Relaxed surfaces of ScSbTe3 (C2/c)

Miller indices refer to the conventional cell with roughly a = 8.5 Å, b = 12.1 Å, c = 13.4 Å, beta = 108.5°. A slab's termination, or an adsorbate's site, needn't be the most stable one. Unless it was free, the lattice is the bulk crystal's, which may come from another functional.

A (010) slab (8 Sb, 8 Sc and 24 Te atoms), relaxed in r2SCAN+rVV10:
40
Lattice="8.5401 0 0 -4.2672 12.7438 0 0 0 24.1956" pbc="T T F"
Te 5.423 7.192 7.369
Te -3.284 11.924 7.369
Te 5.453 3.132 7.625
Te 0.953 3.24 7.625
Te 1.049 7.172 7.58
Sb -1.094 9.069 7.589
Sb 3.233 10.047 7.589
Te 1.09 11.944 7.58
Sc 7.515 1.072 8.005
Sc -1.108 5.3 8.005
Sb 5.32 2.86 10.44
Sb 1.086 3.512 10.44
Te -1.026 9.535 10.398
Te 3.165 9.581 10.398
Sc 1.097 7.505 10.485
Sc 1.042 11.611 10.485
Te 3.213 0.963 10.713
Te 3.194 5.408 10.713
Te 7.439 0.912 10.801
Te -1.033 5.46 10.801
Te 5.306 7.284 13.395
Te -3.166 11.831 13.395
Te 1.079 7.335 13.483
Te 1.06 11.78 13.483
Sc 3.231 1.133 13.71
Sc 3.176 5.239 13.71
Te 1.108 3.163 13.798
Te 5.298 3.209 13.798
Sb 3.187 9.232 13.755
Sb -1.048 9.884 13.755
Sc 5.381 7.444 16.191
Sc -3.242 11.672 16.191
Te 3.183 0.8 16.616
Sb 1.04 2.697 16.607
Sb 5.367 3.675 16.607
Te 3.224 5.572 16.616
Te 3.32 9.503 16.571
Te -1.18 9.612 16.571
Te 7.557 0.82 16.826
Te -1.15 5.552 16.826

A (110) slab (8 Sb, 8 Sc and 24 Te atoms), relaxed in r2SCAN+rVV10 with the first 16 atoms held:
40
Lattice="7.4155 0 0 -2.4572 13.2127 0 0 0 28.8804" pbc="T T F"
Sb 4.474 4.584 11.76
Te 3.142 11.576 11.852
Te 1.952 0.47 12.441
Sc 0.576 6.92 12.493
Te 5.604 2.252 12.987
Te 1.797 4.491 13.6
Sb 0.546 10.688 13.594
Te 5.596 6.666 14.184
Te 1.86 8.39 14.696
Sb -0.505 4.368 15.287
Te -1.756 10.565 15.28
Te 1.852 12.805 15.893
Te 0.546 1.374 16.439
Sc -0.536 8.136 16.388
Te 4.314 3.48 17.029
Sb 2.982 10.473 17.121
Te 1.064 8.772 7.485
Te 0.754 12.488 8.571
Sb 1.831 6.47 8.693
Te 6.826 1.477 9.131
Te 3.116 3.213 9.701
Sc 1.632 10.035 9.954
Te -0.5 5.408 10.196
Sb -1.657 12.462 10.172
Sc 4.394 0.754 10.733
Te 3.044 7.629 10.925
Sc 0.652 2.893 11.346
Te -0.706 9.334 11.396
Te 0.747 5.723 17.485
Sc -0.611 12.163 17.535
Te 4.412 7.427 17.955
Sc 5.52 1.089 18.148
Sb 1.698 2.595 18.708
Te 0.541 9.648 18.685
Sc 5.824 5.021 18.926
Te 4.34 11.844 19.179
Te 3.087 0.367 19.749
Sb 5.625 8.587 20.187
Te 6.702 2.568 20.309
Te -1.024 6.285 21.395

A (22-1) slab (12 Sb, 12 Sc and 36 Te atoms), relaxed in r2SCAN+rVV10 with the first 32 atoms held:
60
Lattice="7.4155 0 0 0.0033 25.4877 0 0 0 25.479" pbc="T T F"
Te 4.419 7.335 10.941
Te 0.645 9.593 10.919
Te 4.412 11.78 10.931
Te 0.539 5.408 11.047
Te 0.649 13.643 10.987
Te 4.257 15.964 10.986
Te 0.641 18.216 10.975
Te 4.32 20.015 11.013
Te 0.704 22.266 11.001
Te 4.313 24.588 11.001
Te 0.546 0.963 11.057
Te 4.314 3.151 11.069
Sb 1.955 16.292 12.645
Sb 1.976 2.824 12.678
Sc 1.925 20.216 12.712
Sc 1.906 24.387 12.684
Sc 5.512 1.1 12.795
Sc 5.494 5.272 12.767
Sb 5.464 9.196 12.834
Sb 5.442 22.664 12.801
Te 6.88 20.08 14.432
Te 3.105 22.337 14.41
Te 6.873 24.524 14.422
Te 3.106 0.9 14.478
Te 6.714 3.221 14.478
Te 3.098 5.473 14.466
Te 6.778 7.271 14.504
Te 3.162 9.523 14.493
Te 6.77 11.845 14.492
Te 3.006 13.708 14.548
Te 3 18.152 14.538
Te 6.774 15.895 14.56
Te 6.634 5.718 7.239
Te 2.216 19.845 7.426
Te 5.694 9.539 7.493
Te 1.881 11.848 7.475
Te 5.544 13.653 7.515
Te 1.947 15.881 7.534
Sb 6.755 3.818 9.138
Sb 3.255 9.986 9.085
Sb 7.003 15.459 9.095
Sc 6.846 11.603 9.17
Sc 3.079 13.825 9.237
Sb 2.968 21.733 9.238
Sc 6.753 7.648 9.397
Sc 2.906 17.948 9.393
Sc 4.513 7.54 16.086
Sc 0.665 17.84 16.082
Sb 4.451 3.755 16.241
Sc 4.34 11.663 16.242
Sc 0.572 13.884 16.309
Sb 0.664 21.669 16.341
Sb 0.415 10.029 16.384
Sb 4.163 15.502 16.394
Te 5.472 9.606 17.945
Te 1.875 11.835 17.964
Te 5.538 13.639 18.004
Te 1.725 15.948 17.986
Te 5.203 5.642 18.053
Te 0.785 19.769 18.24
